Relaxed structures: Pm-3m SrZrO3(110) on Fd-3m MgAl2O4(110)

2 cells of SrZrO3(110) on 1 of MgAl2O4(110), with [1-10] along [1-10]; the film is strained by −2.6% and −2.6% in the plane and +2.0% along its normal. The learned potential PET-MAD placed the film on the substrate, for up to three pairs of terminations. DFT then relaxed up to 6 Å on each side of the interface, with the rest of the substrate held and the rest of the film rigid, and the same atoms of each slab alone.

The interface (28 Al, 14 Mg, 98 O, 14 Sr and 14 Zr atoms), relaxed in r2SCAN+rVV10:
168
Lattice="5.7005 0 0 0 8.0617 0 0 0 53.76" pbc="T T F"
O 3.697 4.549 6.742
O 2.929 1.198 6.947
Al 3.006 3.001 7.075
Mg 2.95 5.984 7.94
O 1.476 2.97 8.005
Mg 5.477 4.125 7.993
O 1.402 7.169 8.15
Al 1.571 0.89 8.221
O 4.378 7.204 8.257
Al 4.166 0.88 8.363
O 4.21 2.736 8.406
O 0.067 0.906 9.281
Al 0.059 6.991 9.433
O 2.78 1.151 9.564
Al 2.868 3.035 9.708
O 2.862 4.902 9.689
O 0.004 5.119 9.662
Mg 0.008 1.99 10.945
O 1.563 3.14 11.003
Al 1.419 5.048 10.969
Al 4.286 5.063 10.983
O 1.259 6.923 10.974
O 4.456 6.942 10.994
Mg 2.849 7.974 11.049
O 4.139 3.13 11.055
O 2.85 4.93 12.257
O 0 5.147 12.257
Al 2.85 3.023 12.41
Al 0 7.054 12.41
O 0 0.899 12.563
O 2.85 1.116 12.563
Al 1.425 1.008 13.835
Al 4.275 1.008 13.835
O 1.578 2.915 13.835
O 4.122 2.915 13.835
Mg 0 4.031 13.835
Mg 2.85 6.046 13.835
O 1.272 7.162 13.835
O 4.429 7.162 13.835
O 0 0.899 15.107
O 2.85 1.116 15.107
Al 2.85 3.023 15.26
Al 0 7.054 15.26
O 2.85 4.93 15.414
O 0 5.147 15.414
Mg 2.85 0 16.686
Mg 0 2.015 16.686
O 1.578 3.131 16.686
O 4.122 3.131 16.686
Al 1.425 5.039 16.686
Al 4.275 5.039 16.686
O 1.272 6.946 16.686
O 4.429 6.946 16.686
O 2.85 4.93 17.957
O 0 5.147 17.957
Al 2.85 3.023 18.111
Al 0 7.054 18.111
O 0 0.899 18.264
O 2.85 1.116 18.264
Al 1.425 1.008 19.536
Al 4.275 1.008 19.536
O 1.578 2.915 19.536
O 4.122 2.915 19.536
Mg 0 4.031 19.536
Mg 2.85 6.046 19.536
O 1.272 7.162 19.536
O 4.429 7.162 19.536
O 0 0.899 20.808
O 2.85 1.116 20.808
Al 2.85 3.023 20.961
Al 0 7.054 20.961
O 2.85 4.93 21.114
O 0 5.147 21.114
Mg 5.697 2.001 22.404
O 1.572 3.125 22.374
O 4.133 3.131 22.357
Al 1.416 5.047 22.388
Al 4.283 5.046 22.381
O 1.261 6.947 22.4
O 4.436 6.941 22.385
Mg 2.854 8.045 22.385
O 2.848 4.899 23.639
Al 2.866 3.011 23.729
O 5.7 5.134 23.693
O 2.859 1.159 23.935
Al 5.679 7.04 23.897
O 5.694 0.951 24.045
Al 1.459 0.98 25.145
Mg 2.858 6.099 25.135
O 4.117 2.925 25.183
O 1.315 7.227 25.19
O 4.372 7.203 25.169
Al 4.288 0.947 25.295
O 1.51 2.888 25.259
Mg 5.681 4.113 25.359
Al 2.868 3.169 26.403
O 2.718 1.062 26.505
O 2.586 4.943 26.673
O 5.358 1.101 26.894
O 5.412 4.717 27.199
Sr 0.836 6.904 27.595
O 3.236 2.965 28.157
Zr 3.771 0.884 28.339
Zr 3.793 5.06 28.385
Sr 0.713 2.93 28.554
O 4.244 7.009 28.642
O 2.045 0.625 29.468
O 2.081 5.318 29.578
O 4.914 1.387 29.937
O 4.893 4.517 30.019
O 1.234 2.937 31.143
Zr 0.852 0.904 31.169
Zr 0.853 4.975 31.178
Sr 3.725 6.943 31.329
O 0.626 6.981 31.398
Sr 3.704 2.945 31.492
O 2.272 0.931 32.712
O 5.122 0.931 32.712
O 2.272 4.962 32.712
O 5.122 4.962 32.712
Zr 3.697 0.931 34.205
Sr 0.847 2.946 34.205
O 3.697 2.946 34.205
Zr 3.697 4.962 34.205
Sr 0.847 6.977 34.205
O 3.697 6.977 34.205
O 2.272 0.931 35.698
O 5.122 0.931 35.698
O 2.272 4.962 35.698
O 5.122 4.962 35.698
Zr 0.847 0.931 37.192
O 0.847 2.946 37.192
Sr 3.697 2.946 37.192
Zr 0.847 4.962 37.192
O 0.847 6.977 37.192
Sr 3.697 6.977 37.192
O 2.272 0.931 38.685
O 5.122 0.931 38.685
O 2.272 4.962 38.685
O 5.122 4.962 38.685
Zr 3.697 0.931 40.178
Sr 0.847 2.946 40.178
O 3.697 2.946 40.178
Zr 3.697 4.962 40.178
Sr 0.847 6.977 40.178
O 3.697 6.977 40.178
O 2.272 0.931 41.671
O 5.122 0.931 41.671
O 2.272 4.962 41.671
O 5.122 4.962 41.671
Sr 3.8 2.948 42.989
Sr 3.8 6.979 42.989
Zr 0.881 0.933 43.219
O 0.765 2.948 43.164
Zr 0.881 4.963 43.219
O 0.765 6.979 43.164
O 4.777 0.931 44.363
O 4.777 4.962 44.363
O 2.057 0.933 44.867
O 2.057 4.964 44.867
Zr 3.902 0.933 46.143
Sr 0.967 2.95 46.124
Zr 3.902 4.964 46.143
Sr 0.967 6.981 46.124
O 3.428 2.949 46.45
O 3.428 6.98 46.45
O 5.61 0.933 47.031
O 5.61 4.964 47.031

The strained slab of Pm-3m SrZrO3(110) alone (42 O, 14 Sr and 14 Zr atoms), relaxed in r2SCAN+rVV10:
70
Lattice="5.7005 0 0 0 8.0617 0 0 0 33.6" pbc="T T F"
O 5.61 0.931 6.967
O 5.61 4.962 6.967
O 3.43 2.947 7.542
O 3.43 6.978 7.542
Zr 3.901 0.931 7.848
Zr 3.901 4.962 7.848
Sr 0.973 2.946 7.857
Sr 0.973 6.977 7.857
O 2.072 0.931 9.133
O 2.072 4.962 9.133
O 4.786 0.931 9.628
O 4.786 4.962 9.627
Zr 0.88 0.931 10.778
O 0.781 2.946 10.832
Zr 0.88 4.962 10.778
O 0.781 6.977 10.832
Sr 3.79 2.946 10.992
Sr 3.79 6.977 10.992
O 2.275 0.93 12.321
O 5.125 0.93 12.321
O 2.275 4.961 12.321
O 5.125 4.961 12.321
Zr 3.7 0.93 13.814
Sr 0.85 2.946 13.814
O 3.7 2.946 13.814
Zr 3.7 4.961 13.814
Sr 0.85 6.977 13.814
O 3.7 6.977 13.814
O 2.275 0.93 15.307
O 5.125 0.93 15.307
O 2.275 4.961 15.307
O 5.125 4.961 15.307
Zr 0.85 0.93 16.8
O 0.85 2.946 16.8
Sr 3.7 2.946 16.8
Zr 0.85 4.961 16.8
O 0.85 6.977 16.8
Sr 3.7 6.977 16.8
O 2.275 0.93 18.294
O 5.125 0.93 18.294
O 2.275 4.961 18.294
O 5.125 4.961 18.294
Zr 3.7 0.93 19.787
Sr 0.85 2.946 19.787
O 3.7 2.946 19.787
Zr 3.7 4.961 19.787
Sr 0.85 6.977 19.787
O 3.7 6.977 19.787
O 2.275 0.93 21.28
O 5.125 0.93 21.28
O 2.275 4.961 21.28
O 5.125 4.961 21.28
Sr 3.803 2.948 22.598
Sr 3.803 6.979 22.598
Zr 0.884 0.932 22.827
O 0.768 2.948 22.773
Zr 0.884 4.963 22.827
O 0.768 6.979 22.773
O 4.78 0.931 23.972
O 4.78 4.962 23.972
O 2.06 0.933 24.476
O 2.06 4.964 24.476
Sr 0.97 2.95 25.733
Sr 0.97 6.981 25.733
Zr 3.905 0.933 25.752
Zr 3.905 4.964 25.752
O 3.431 2.948 26.059
O 3.431 6.979 26.059
O 5.613 0.933 26.64
O 5.613 4.964 26.64
